Relaxed structures from a DFT study of an O vacancy holding one H in amorphous In-Ga-Zn oxide (In:Ga:Zn = 1:4:1)

They can include metastable forms and reference structures, such as a clean host or a free molecule. Learned potentials proposed many of the starting structures, and made any amorphous part.

A periodic cell (Ga48HIn12O101Zn12, charge +1), relaxed in r2SCAN:
174
Lattice="12.9534 0 0 0 12.9534 0 0 0 12.9534" pbc="T T T"
O 12.17 5.166 0.004
O 6.826 0.426 0.081
O 4.694 5.445 0.118
O 3.722 12.088 0.063
O 1.744 9.011 0.359
Ga 0.267 10.092 0.372
O 8.83 9.091 0.522
O 9.919 6.506 0.733
O 2.676 3.432 0.948
Ga 2.88 5.366 1.096
O 7.336 6.379 1.343
Zn 10.586 8.267 1.339
Zn 7.365 9.987 1.48
O 1.313 0.257 1.557
Ga 9.685 12.457 1.635
In 7.24 1.854 1.696
O 5.867 3.4 1.718
O 10.254 3.693 1.694
Zn 5.48 6.745 1.697
O 9.204 1.28 1.913
In 2.895 11.914 1.94
In 12.387 4.649 1.956
Zn 2.848 8.611 1.99
O 11.394 0.084 2.12
O 3.615 6.785 2.116
O 0.62 10.777 2.105
O 12.736 2.63 2.164
Ga 10.952 2.002 2.439
O 1.393 5.313 2.367
O 3.785 10.208 2.447
O 8.295 11.511 2.363
In 1.851 2.113 2.477
In 9.215 5.427 2.544
O 6.365 8.91 2.788
Ga 12.915 12.409 2.94
O 3.562 0.725 2.988
O 11.212 8.885 3.003
O 1.522 8.087 3.307
O 6.597 0.807 3.428
Zn 6.075 4.41 3.376
O 11.263 5.663 3.38
O 8.917 7.296 3.55
O 7.987 4.099 3.812
Ga 1.854 6.376 3.788
In 0.096 9.439 3.75
Ga 7.16 7.644 3.857
Zn 4.972 9.856 3.902
Ga 7.683 12.293 3.911
Ga 4.943 1.423 3.952
O 5.872 6.297 3.952
O 1.001 0.533 4.065
O 4.767 3.225 4.237
O 11.186 2.038 4.288
O 1.735 3.11 4.34
Ga 10.036 8.527 4.357
O 12.261 11.359 4.399
O 3.226 5.62 4.817
O 6.56 11.146 4.831
Zn 0.117 2.119 4.853
Ga 11.819 6.095 5.047
O 9.212 10.017 5.011
O 9.113 12.771 4.968
Zn 2.584 12.863 5.042
Ga 3.227 3.794 5.077
O 4.055 8.466 5.12
O 3.592 11.14 5.233
O 0.695 6.262 5.317
Ga 4.61 6.736 5.317
Ga 10.186 1.253 5.556
Ga 8.048 3.826 5.646
O 11.164 7.75 5.613
O 4.418 0.849 5.679
O 7.238 8.161 5.653
O 1.045 9.685 5.706
Ga 2.875 9.589 6.02
Ga 7.53 9.945 6.058
Ga 0.117 11.289 6.068
Ga 9.999 11.409 6.094
O 11.344 4.891 6.327
O 9.265 2.575 6.423
O 8.449 5.447 6.409
In 5.207 11.909 6.383
O 6.682 2.884 6.536
O 1.38 12.502 6.602
O 10.835 0.072 6.837
O 12.713 2.083 6.782
O 3.535 3.266 6.833
O 5.375 6.063 6.859
O 11.544 10.608 6.867
Ga 5.081 2.096 7.002
Ga 1.243 6.219 7.105
O 5.921 10.073 7.1
In 7.197 6.867 7.32
O 8.667 10.828 7.32
O 6.428 0.386 7.532
Ga 12.192 3.698 7.475
In 11.643 8.718 7.513
O 2.941 6.504 7.647
O 0.922 4.475 7.671
Ga 0.712 0.778 7.765
In 10.003 5.669 7.798
In 8.009 1.705 7.883
O 2.912 9.431 7.872
O 0.122 7.32 8.076
Ga 2.275 3.378 8.238
O 4.191 12.023 8.247
O 10.086 7.689 8.347
Ga 4.436 5.513 8.412
Ga 10.98 0.142 8.775
O 4.735 1.732 8.834
O 7.25 8.396 8.78
O 12.794 12.51 8.829
O 1.544 1.876 8.949
O 11.115 4.285 8.852
Ga 6.136 9.836 8.88
O 9.094 0.173 8.963
O 5.883 4.268 8.957
Zn 3.284 7.88 9.032
O 8.272 6.057 9.089
Ga 3.283 10.715 9.093
Ga 8.562 11.352 9.093
Ga 5.522 12.926 9.191
O 8.444 3.13 9.398
O 3.338 4.272 9.403
O 11.415 1.821 9.498
O 12.426 9.542 9.607
O 6.787 11.444 9.592
Ga 8.825 7.975 9.72
O 4.704 6.743 9.8
Ga 4.752 3.178 9.934
Ga 7.452 4.639 9.878
Ga 0.176 7.865 9.877
Ga 10.211 3.128 10.051
O 4.697 9.693 10.067
O 9.078 9.876 10.138
Ga 12.929 11.239 10.229
O 2.085 11.437 10.249
H 6.85 1.248 10.323
O 1.911 8.089 10.391
O 10.988 11.906 10.424
Zn 0.246 2.063 10.543
O 12.387 6.498 10.856
O 4.785 12.766 10.891
O 1.232 3.662 11.243
O 9.976 4.415 11.39
O 9.479 7.366 11.36
Ga 2.985 12.61 11.373
O 6.625 5.059 11.462
Ga 5.34 6.489 11.536
O 9.47 1.652 11.586
Ga 10.716 0.281 11.705
O 2.043 1.174 11.729
Ga 7.627 1.446 11.652
O 4.548 2.953 11.739
Ga 0.573 5.285 11.755
O 6.73 7.825 11.774
Ga 5.481 9.233 11.773
In 10.053 10.086 11.923
Ga 10.763 6.034 11.963
O 12.126 1.363 12.071
Ga 2.442 7.865 12.108
O 0.241 11.467 12.094
Ga 2.685 2.873 12.15
O 4.247 7.999 12.339
O 2.029 6.106 12.53
Ga 5.524 12.207 12.526
O 7.542 2.957 12.747
O 6.189 10.528 12.826
O 9.9 11.987 12.842
Zn 0.489 0.331 12.858
Zn 9.559 3.302 12.907
Ga 5.865 3.972 12.877
Ga 8.232 7.357 12.921
O 11.653 9.218 12.933

A periodic cell (Ga48HIn12O101Zn12, charge +1), relaxed in HSE06:
174
Lattice="12.9534 0 0 0 12.9534 0 0 0 12.9534" pbc="T T T"
O 12.175 5.19 0.027
O 3.739 12.097 0.045
O 6.834 0.418 0.06
O 4.697 5.442 0.12
O 1.72 8.995 0.352
Ga 0.256 10.088 0.358
O 8.822 9.092 0.525
O 9.915 6.51 0.746
O 2.669 3.436 0.95
Ga 2.865 5.371 1.102
Zn 10.586 8.275 1.348
O 7.335 6.395 1.357
Zn 7.367 10.003 1.488
O 1.322 0.253 1.552
Ga 9.693 12.477 1.635
In 7.231 1.829 1.67
O 5.896 3.397 1.711
O 10.253 3.699 1.706
Zn 5.468 6.726 1.684
O 9.202 1.295 1.897
In 2.932 11.956 1.921
In 12.388 4.65 1.965
Zn 2.823 8.62 1.987
O 11.39 0.101 2.142
O 3.605 6.791 2.102
O 0.583 10.776 2.081
O 12.736 2.641 2.186
O 1.385 5.318 2.375
O 8.307 11.532 2.363
Ga 10.951 2.014 2.455
In 1.849 2.112 2.469
O 3.739 10.232 2.466
In 9.232 5.435 2.561
O 6.377 8.942 2.817
O 3.585 0.755 2.946
Ga 12.923 12.409 2.929
O 11.227 8.848 3.028
O 1.51 8.084 3.312
O 6.601 0.806 3.413
Zn 6.102 4.401 3.381
O 11.268 5.651 3.391
O 8.913 7.297 3.558
In 0.105 9.454 3.729
O 8.005 4.13 3.838
Ga 1.841 6.378 3.795
Ga 4.95 1.426 3.942
O 5.868 6.305 3.947
Ga 7.157 7.649 3.858
Zn 4.952 9.857 3.899
Ga 7.693 12.301 3.915
O 1.027 0.52 4.052
O 4.781 3.224 4.239
O 11.184 2.031 4.3
O 1.753 3.094 4.327
Ga 10.036 8.518 4.371
O 12.283 11.357 4.387
Zn 0.127 2.101 4.845
O 3.222 5.621 4.814
O 6.578 11.164 4.845
O 9.221 10.014 5.016
O 9.122 12.765 4.975
Ga 3.234 3.793 5.06
Ga 11.811 6.095 5.056
O 4.054 8.464 5.126
Zn 2.588 12.856 5.072
O 0.686 6.26 5.324
Ga 4.608 6.734 5.311
O 3.61 11.142 5.252
Ga 10.189 1.242 5.565
O 11.135 7.73 5.64
O 4.435 0.843 5.665
Ga 8.055 3.826 5.662
O 7.253 8.16 5.658
O 1.066 9.695 5.683
Ga 2.884 9.591 6.025
Ga 7.54 9.946 6.055
Ga 0.122 11.275 6.056
Ga 10.002 11.402 6.102
O 11.333 4.897 6.335
O 9.251 2.553 6.423
O 8.44 5.441 6.439
In 5.227 11.909 6.384
O 6.682 2.889 6.546
O 1.358 12.507 6.603
O 10.841 0.061 6.841
O 12.71 2.087 6.778
O 3.523 3.246 6.812
O 11.553 10.584 6.845
O 5.365 6.096 6.871
Ga 5.08 2.096 6.99
Ga 1.229 6.216 7.112
O 5.943 10.081 7.102
In 7.194 6.873 7.32
O 8.686 10.81 7.329
O 6.437 0.389 7.528
Ga 12.181 3.699 7.468
In 11.629 8.712 7.522
O 0.908 4.472 7.668
O 2.924 6.492 7.654
Ga 0.694 0.778 7.766
In 9.997 5.673 7.805
In 8.002 1.71 7.89
O 2.926 9.434 7.875
O 0.117 7.328 8.077
Ga 2.267 3.375 8.215
O 4.211 12.013 8.24
Ga 4.429 5.521 8.417
O 10.101 7.676 8.378
Ga 10.975 0.152 8.778
O 4.747 1.732 8.821
O 11.092 4.276 8.836
O 7.258 8.392 8.786
O 12.787 12.516 8.836
O 9.09 0.172 8.947
O 1.533 1.882 8.935
Ga 6.151 9.837 8.878
O 5.867 4.276 8.958
Zn 3.257 7.871 9.032
O 8.263 6.056 9.086
Ga 3.302 10.715 9.094
Ga 8.574 11.35 9.095
Ga 5.533 12.924 9.177
O 8.434 3.131 9.404
O 3.332 4.259 9.379
O 11.407 1.826 9.505
O 12.428 9.539 9.598
O 6.8 11.444 9.583
Ga 8.826 7.969 9.731
O 4.683 6.737 9.811
Ga 4.74 3.174 9.92
Ga 7.436 4.643 9.868
Ga 0.162 7.86 9.88
Ga 10.203 3.132 10.052
O 4.718 9.701 10.066
O 9.082 9.875 10.156
Ga 12.912 11.235 10.218
O 2.107 11.446 10.24
H 6.853 1.261 10.308
O 1.893 8.077 10.397
O 10.977 11.915 10.413
Zn 0.246 2.07 10.544
O 12.38 6.496 10.867
O 4.802 12.774 10.878
O 1.226 3.667 11.257
O 10.008 4.4 11.406
O 9.457 7.342 11.371
Ga 3.004 12.62 11.353
O 6.614 5.051 11.455
Ga 5.335 6.484 11.538
Ga 7.635 1.447 11.639
O 9.472 1.644 11.583
Ga 10.722 0.283 11.698
O 2.062 1.175 11.728
O 4.536 2.967 11.726
Ga 0.565 5.287 11.767
O 6.716 7.817 11.79
Ga 5.477 9.224 11.771
In 10.026 10.094 11.946
Ga 10.757 6.03 11.979
O 12.141 1.342 12.066
Ga 2.436 7.858 12.107
O 0.245 11.451 12.071
Ga 2.68 2.88 12.153
O 4.237 8.001 12.329
O 2.025 6.103 12.532
Ga 5.537 12.201 12.503
O 7.537 2.948 12.736
Zn 0.514 0.308 12.837
O 6.179 10.523 12.82
O 9.92 11.992 12.848
Zn 9.553 3.294 12.917
Ga 5.862 3.967 12.87
Ga 8.227 7.356 12.932
O 11.63 9.233 12.931

A periodic cell (Ga48HIn12O101Zn12, net moment 1 μB), relaxed in r2SCAN:
174
Lattice="12.9534 0 0 0 12.9534 0 0 0 12.9534" pbc="T T T"
Zn 0.278 0.322 0.097
O 12.19 5.415 0.077
O 6.688 0.773 0.216
Ga 6.437 4.602 0.208
O 3.64 12.247 0.203
O 1.645 8.979 0.32
O 8.707 9.029 0.389
Ga 0.152 10.043 0.375
O 9.71 6.438 0.605
O 2.777 3.352 0.723
O 8.129 3.873 0.786
Ga 3.078 5.267 0.886
O 6.97 6.417 1.097
Zn 10.419 8.197 1.176
Zn 7.341 9.972 1.413
Ga 9.569 12.503 1.566
O 1.213 0.207 1.746
O 5.727 3.58 1.682
O 10.575 3.581 1.689
Zn 5.39 7.216 1.793
In 7.331 2.21 1.91
In 12.505 4.582 1.931
O 11.37 0.006 2.002
O 3.577 6.73 2.005
Zn 2.668 8.566 1.972
In 2.787 11.842 2.041
O 9.202 1.288 2.057
O 12.895 2.547 2.236
O 0.504 10.641 2.153
In 1.999 2.172 2.344
O 1.585 5.029 2.343
In 9.212 5.188 2.347
O 8.237 11.485 2.319
Ga 11.062 1.907 2.43
O 3.684 10.109 2.481
O 6.316 8.83 2.768
O 11.106 8.791 2.814
Ga 12.742 12.213 2.973
O 3.492 0.642 3.124
O 1.351 7.884 3.202
O 11.305 5.629 3.292
Zn 5.922 4.485 3.363
O 6.61 0.851 3.454
O 8.855 7.098 3.458
O 7.901 3.945 3.734
Ga 1.943 6.235 3.685
In 12.882 9.239 3.78
Ga 7.153 7.572 3.894
Zn 4.935 9.86 3.933
Ga 7.67 12.3 3.87
Ga 4.942 1.367 4.008
O 5.805 6.311 4.004
Ga 9.997 8.38 4.197
O 11.28 1.888 4.281
O 4.776 3.168 4.268
O 1.879 2.732 4.397
O 11.861 11.176 4.388
O 0.786 12.909 4.41
Zn 0.193 1.866 4.839
O 3.26 5.495 4.807
O 6.582 11.124 4.814
Ga 11.918 6.069 4.929
O 9.233 9.861 4.937
O 9.162 12.686 4.881
O 3.973 8.409 5.117
Zn 2.655 12.857 5.144
Ga 3.24 3.669 5.153
O 3.707 11.126 5.235
O 0.787 6.158 5.269
Ga 4.548 6.694 5.408
O 11.379 7.825 5.377
Ga 10.171 1.181 5.514
O 1.087 9.84 5.482
Ga 8.002 3.766 5.585
O 7.247 8.126 5.651
O 4.453 0.836 5.756
Ga 0.161 11.473 5.847
Ga 10.177 11.297 5.86
Ga 2.86 9.633 5.985
Ga 7.585 9.919 6.027
O 11.446 4.891 6.24
O 9.232 2.513 6.336
O 8.485 5.403 6.282
In 5.284 11.905 6.451
O 6.671 2.953 6.633
O 10.921 0.056 6.772
O 12.859 2.038 6.797
O 1.524 12.414 6.78
O 3.562 3.221 6.931
O 5.391 6.01 6.891
O 11.691 10.672 6.875
Ga 5.118 2.068 7.128
Ga 1.298 6.2 7.07
O 5.969 10.051 7.102
O 8.768 10.835 7.179
In 7.236 6.777 7.288
Ga 12.324 3.689 7.367
In 11.73 8.759 7.398
O 6.435 0.426 7.57
O 2.994 6.515 7.617
O 1.019 4.475 7.706
In 10.053 5.619 7.673
O 2.877 9.516 7.838
Ga 0.834 0.749 7.851
In 8.026 1.74 7.906
O 0.2 7.37 8.005
O 10.153 7.678 8.137
O 4.234 12.117 8.302
Ga 2.352 3.38 8.384
Ga 4.481 5.545 8.5
Ga 10.994 0.107 8.71
O 11.171 4.213 8.704
O 7.293 8.341 8.707
O 9.117 0.161 8.877
Ga 6.151 9.758 8.892
Ga 8.567 11.341 8.944
O 4.911 1.833 9.008
O 8.405 6.022 8.998
Zn 3.252 7.954 8.966
O 12.808 12.599 8.952
O 1.566 1.893 9.058
Ga 3.267 10.807 9.07
O 5.929 4.475 9.171
Ga 5.584 0.005 9.316
O 8.466 3.179 9.394
O 3.432 4.284 9.538
O 6.814 11.383 9.539
Ga 8.934 7.988 9.559
O 12.436 9.572 9.604
O 11.296 1.737 9.652
O 4.695 6.892 9.767
Ga 0.178 7.897 9.834
Ga 10.238 3.203 9.96
Ga 7.545 4.72 10.013
O 4.658 9.771 10.039
O 9.148 9.874 9.97
Ga 4.936 3.245 10.214
H 7.054 0.758 10.288
Ga 12.891 11.261 10.29
O 2.074 11.435 10.293
O 1.913 8.082 10.366
O 10.941 11.924 10.447
Zn 0.105 1.976 10.634
O 12.37 6.507 10.768
O 4.728 12.805 10.999
O 1.014 3.663 11.218
O 9.526 7.424 11.234
O 10.144 4.402 11.35
O 6.29 3.123 11.535
Ga 5.381 6.679 11.472
Ga 2.898 12.617 11.462
Ga 10.498 0.366 11.634
Ga 7.346 1.594 11.603
O 7.148 5.636 11.583
O 6.658 8.129 11.619
O 9.199 1.739 11.736
Ga 0.529 5.339 11.743
O 1.822 1.116 11.791
Ga 5.383 9.453 11.79
In 9.954 10.121 11.841
Ga 2.571 2.848 11.897
Ga 10.749 6.088 11.913
Ga 2.441 7.868 12.085
O 11.916 1.369 12.221
O 0.221 11.478 12.163
O 4.23 8.123 12.398
O 2.047 6.093 12.473
O 4.709 5.34 12.656
Ga 8.079 7.268 12.653
Ga 5.457 12.44 12.711
O 11.543 9.218 12.848
O 9.707 12.021 12.77
Zn 9.787 3.26 12.894
O 6.077 10.713 12.918

A periodic cell (Ga48HIn12O101Zn12, net moment 1 μB), relaxed in HSE06:
174
Lattice="12.9534 0 0 0 12.9534 0 0 0 12.9534" pbc="T T T"
Zn 0.309 0.298 0.042
O 12.187 5.41 0.088
O 6.701 0.759 0.179
Ga 6.434 4.593 0.223
O 3.664 12.242 0.161
O 1.616 8.956 0.307
Ga 0.138 10.033 0.348
O 8.691 9.004 0.431
O 9.706 6.423 0.63
O 2.753 3.366 0.733
O 8.124 3.852 0.794
Ga 3.057 5.283 0.893
O 6.965 6.389 1.11
Zn 10.414 8.18 1.226
Zn 7.327 9.976 1.436
Ga 9.589 12.495 1.581
O 1.236 0.208 1.702
O 5.749 3.549 1.692
O 10.576 3.567 1.69
In 7.322 2.158 1.849
Zn 5.395 7.188 1.832
In 12.5 4.575 1.936
O 11.377 0.018 2.014
O 3.57 6.742 1.999
Zn 2.662 8.579 1.953
In 2.832 11.883 2.004
O 9.198 1.274 2.058
O 0.501 10.654 2.105
In 1.993 2.164 2.334
O 12.896 2.551 2.253
O 1.559 5.073 2.336
O 8.251 11.486 2.332
Ga 11.061 1.906 2.444
In 9.226 5.169 2.37
O 3.664 10.138 2.478
O 6.311 8.822 2.789
O 11.135 8.746 2.867
Ga 12.784 12.236 2.945
O 3.52 0.673 3.064
O 1.375 7.914 3.226
O 11.3 5.599 3.302
O 6.613 0.846 3.433
Zn 5.975 4.459 3.375
O 8.86 7.115 3.465
Ga 1.924 6.251 3.692
In 12.919 9.29 3.734
O 7.935 3.991 3.767
Ga 7.163 7.572 3.914
Zn 4.912 9.848 3.929
Ga 7.681 12.309 3.877
Ga 4.949 1.377 3.985
O 5.813 6.31 4.004
Ga 10.003 8.377 4.241
O 11.275 1.884 4.29
O 4.795 3.171 4.28
O 11.936 11.187 4.349
O 1.889 2.757 4.366
O 0.837 12.948 4.362
Zn 0.204 1.874 4.826
O 3.25 5.507 4.806
O 6.602 11.136 4.826
Ga 11.899 6.058 4.937
O 9.164 12.686 4.903
O 9.248 9.874 4.963
Ga 3.247 3.679 5.131
O 3.983 8.409 5.129
O 3.718 11.121 5.248
Zn 2.662 12.843 5.154
O 0.768 6.162 5.271
Ga 4.552 6.692 5.397
O 11.305 7.763 5.449
Ga 10.178 1.178 5.526
O 1.104 9.833 5.477
Ga 8.024 3.779 5.609
O 4.463 0.828 5.727
O 7.272 8.128 5.668
Ga 0.164 11.45 5.831
Ga 10.146 11.309 5.923
Ga 2.868 9.628 5.994
Ga 7.593 9.925 6.037
O 11.428 4.882 6.245
O 9.225 2.5 6.346
O 8.48 5.413 6.322
In 5.298 11.905 6.441
O 6.677 2.961 6.636
O 10.912 0.046 6.786
O 12.839 2.046 6.786
O 11.69 10.644 6.83
O 1.485 12.425 6.757
O 3.553 3.205 6.904
O 5.38 6.052 6.907
Ga 5.12 2.069 7.098
Ga 1.282 6.194 7.072
O 5.987 10.063 7.105
O 8.774 10.817 7.222
In 7.229 6.788 7.307
Ga 12.307 3.691 7.372
In 11.717 8.75 7.399
O 6.437 0.433 7.546
O 2.972 6.498 7.633
O 1.008 4.467 7.696
In 10.059 5.659 7.674
Ga 0.803 0.754 7.836
O 2.898 9.515 7.843
In 8.013 1.754 7.913
O 0.187 7.368 8.005
O 10.167 7.688 8.194
O 4.25 12.102 8.285
Ga 2.351 3.375 8.358
Ga 4.472 5.551 8.509
Ga 10.981 0.143 8.724
O 11.16 4.251 8.7
O 7.292 8.346 8.726
O 9.103 0.181 8.859
Ga 6.168 9.777 8.89
O 12.796 12.606 8.948
O 4.921 1.833 8.977
O 1.558 1.894 9.027
O 8.402 6.034 9.005
Zn 3.229 7.939 8.969
Ga 8.587 11.354 8.983
Ga 3.286 10.802 9.074
O 5.929 4.486 9.165
Ga 5.59 0.009 9.285
O 8.46 3.184 9.41
O 3.439 4.258 9.515
O 6.825 11.401 9.534
O 11.308 1.787 9.604
Ga 8.925 7.988 9.588
O 12.427 9.569 9.583
O 4.671 6.88 9.792
Ga 0.157 7.892 9.83
Ga 10.239 3.232 9.946
Ga 7.538 4.733 10.009
O 4.684 9.78 10.04
O 9.13 9.878 10.025
H 7.08 0.769 10.249
Ga 4.946 3.236 10.184
Ga 12.846 11.259 10.264
O 2.099 11.448 10.281
O 1.888 8.082 10.361
O 10.906 11.956 10.409
Zn 0.106 1.986 10.614
O 12.361 6.519 10.791
O 4.752 12.824 10.974
O 1.005 3.67 11.222
O 9.505 7.412 11.264
O 10.16 4.398 11.359
Ga 2.926 12.637 11.425
O 6.268 3.103 11.524
Ga 5.365 6.666 11.492
Ga 10.49 0.344 11.649
Ga 7.351 1.601 11.572
O 7.135 5.615 11.592
O 9.2 1.716 11.745
O 6.645 8.101 11.657
O 1.848 1.123 11.776
Ga 0.516 5.341 11.751
Ga 5.381 9.435 11.789
Ga 2.56 2.866 11.905
Ga 10.742 6.083 11.934
In 9.9 10.077 11.903
Ga 2.427 7.863 12.072
O 0.191 11.451 12.121
O 11.928 1.334 12.182
O 4.208 8.127 12.381
O 2.041 6.091 12.464
O 4.706 5.341 12.685
Ga 8.068 7.242 12.682
Ga 5.475 12.427 12.673
O 9.735 11.991 12.79
Zn 9.779 3.257 12.893
O 11.513 9.214 12.878
O 6.08 10.703 12.904

A periodic cell (Ga48HIn12O101Zn12, charge -1), relaxed in r2SCAN:
174
Lattice="12.9534 0 0 0 12.9534 0 0 0 12.9534" pbc="T T T"
Zn 0.348 0.333 0.07
O 12.206 5.391 0.066
O 6.689 0.81 0.214
Ga 6.472 4.624 0.201
O 3.66 12.261 0.212
O 1.655 8.985 0.29
O 8.712 9.032 0.394
Ga 0.159 10.043 0.37
O 9.728 6.44 0.605
O 2.8 3.35 0.713
O 8.163 3.91 0.825
Ga 3.094 5.25 0.863
O 6.993 6.435 1.139
Zn 10.424 8.197 1.172
Zn 7.34 9.953 1.431
Ga 9.561 12.503 1.559
O 5.745 3.609 1.675
O 10.585 3.571 1.696
O 1.223 0.198 1.75
Zn 5.388 7.195 1.811
In 7.339 2.24 1.931
In 12.498 4.57 1.93
Zn 2.672 8.56 1.943
O 9.196 1.289 2.047
O 3.571 6.719 1.998
In 2.806 11.845 2.046
O 11.356 12.949 2.018
O 0.495 10.629 2.151
In 2.011 2.185 2.303
O 12.896 2.534 2.268
O 1.567 5.025 2.329
O 8.232 11.483 2.32
Ga 11.062 1.896 2.429
In 9.208 5.201 2.352
O 3.684 10.1 2.475
O 6.311 8.822 2.794
O 11.092 8.78 2.821
Ga 12.742 12.205 2.965
O 3.503 0.633 3.13
O 1.352 7.896 3.178
O 11.279 5.628 3.283
Zn 5.903 4.513 3.368
O 6.619 0.852 3.458
O 8.825 7.091 3.483
O 7.884 3.937 3.742
Ga 1.923 6.237 3.656
In 12.873 9.231 3.781
Ga 7.116 7.547 3.936
Zn 4.924 9.842 3.938
Ga 7.67 12.295 3.875
Ga 4.95 1.362 4.017
O 5.755 6.311 4.066
O 4.772 3.164 4.244
Ga 9.969 8.38 4.198
O 11.263 1.889 4.283
O 1.882 2.708 4.365
O 11.853 11.167 4.391
O 0.778 12.897 4.404
Zn 0.189 1.863 4.801
O 3.224 5.481 4.79
O 6.582 11.125 4.824
Ga 11.865 6.07 4.931
O 9.215 9.868 4.928
O 9.161 12.68 4.888
Ga 3.229 3.656 5.122
O 3.972 8.418 5.131
Zn 2.653 12.867 5.133
O 0.739 6.183 5.22
O 3.707 11.131 5.231
O 11.345 7.829 5.384
Ga 10.173 1.172 5.523
Ga 4.451 6.685 5.511
O 1.088 9.841 5.472
Ga 7.98 3.754 5.592
O 7.258 8.117 5.686
O 4.464 0.835 5.761
Ga 0.154 11.465 5.849
Ga 10.178 11.286 5.858
Ga 2.856 9.642 5.988
Ga 7.578 9.915 6.038
O 11.383 4.897 6.24
O 9.216 2.497 6.334
O 8.466 5.386 6.296
In 5.28 11.908 6.458
O 6.657 2.954 6.652
O 10.93 0.041 6.773
O 12.84 2.041 6.767
O 1.517 12.423 6.768
O 3.534 3.183 6.888
O 5.407 5.946 6.91
O 11.684 10.642 6.873
Ga 1.301 6.243 7.004
O 5.963 10.053 7.115
Ga 5.1 2.082 7.155
O 8.774 10.819 7.184
Ga 12.311 3.7 7.323
In 7.23 6.758 7.32
O 3.028 6.635 7.414
In 11.679 8.73 7.415
O 6.446 0.411 7.577
O 1.005 4.504 7.581
In 9.99 5.546 7.735
Ga 0.818 0.759 7.836
O 2.869 9.55 7.84
In 8.019 1.729 7.914
O 0.199 7.373 7.991
O 10.125 7.62 8.163
Ga 2.312 3.411 8.318
O 4.232 12.134 8.306
Ga 4.496 5.539 8.511
Ga 11.008 0.094 8.719
O 11.194 4.175 8.711
O 7.292 8.341 8.714
O 9.133 0.146 8.878
Zn 3.246 7.951 8.906
Ga 6.155 9.761 8.906
Ga 8.57 11.331 8.948
O 12.819 12.57 8.927
O 1.544 1.924 9.021
O 4.932 1.861 9.023
O 8.334 5.96 9.048
Ga 3.279 10.82 9.084
Ga 5.581 0.035 9.318
O 5.82 4.446 9.325
O 8.499 3.17 9.359
O 3.308 4.431 9.395
O 6.821 11.386 9.545
Ga 8.911 7.956 9.583
O 12.437 9.556 9.618
O 11.325 1.705 9.691
O 4.705 6.94 9.73
Ga 0.187 7.878 9.825
Ga 10.252 3.168 9.977
O 4.661 9.795 10.049
O 9.157 9.861 9.966
Ga 7.469 4.605 10.113
H 7.071 0.751 10.315
O 1.93 8.06 10.332
Ga 12.908 11.251 10.287
O 2.082 11.435 10.307
Ga 4.74 3.223 10.363
O 10.964 11.91 10.457
Zn 0.162 2.01 10.674
O 12.393 6.488 10.768
O 4.744 12.784 11.001
O 1.095 3.649 11.24
O 9.55 7.428 11.243
O 10.152 4.394 11.348
Ga 5.397 6.705 11.445
O 6.509 3.222 11.506
Ga 2.914 12.63 11.467
Ga 10.548 0.366 11.64
Ga 7.394 1.613 11.607
O 7.172 5.709 11.616
O 6.668 8.168 11.614
O 9.25 1.741 11.73
Ga 0.561 5.304 11.739
O 1.855 1.128 11.795
Ga 2.771 2.847 11.825
Ga 5.386 9.479 11.798
In 9.963 10.121 11.835
Ga 10.768 6.078 11.912
Ga 2.452 7.866 12.058
O 0.225 11.477 12.161
O 11.948 1.373 12.252
O 4.235 8.139 12.385
O 2.058 6.104 12.474
O 4.74 5.376 12.655
Ga 8.082 7.268 12.655
Ga 5.476 12.458 12.716
O 9.716 12.024 12.764
Zn 9.798 3.266 12.904
O 11.548 9.219 12.851
O 6.085 10.728 12.939
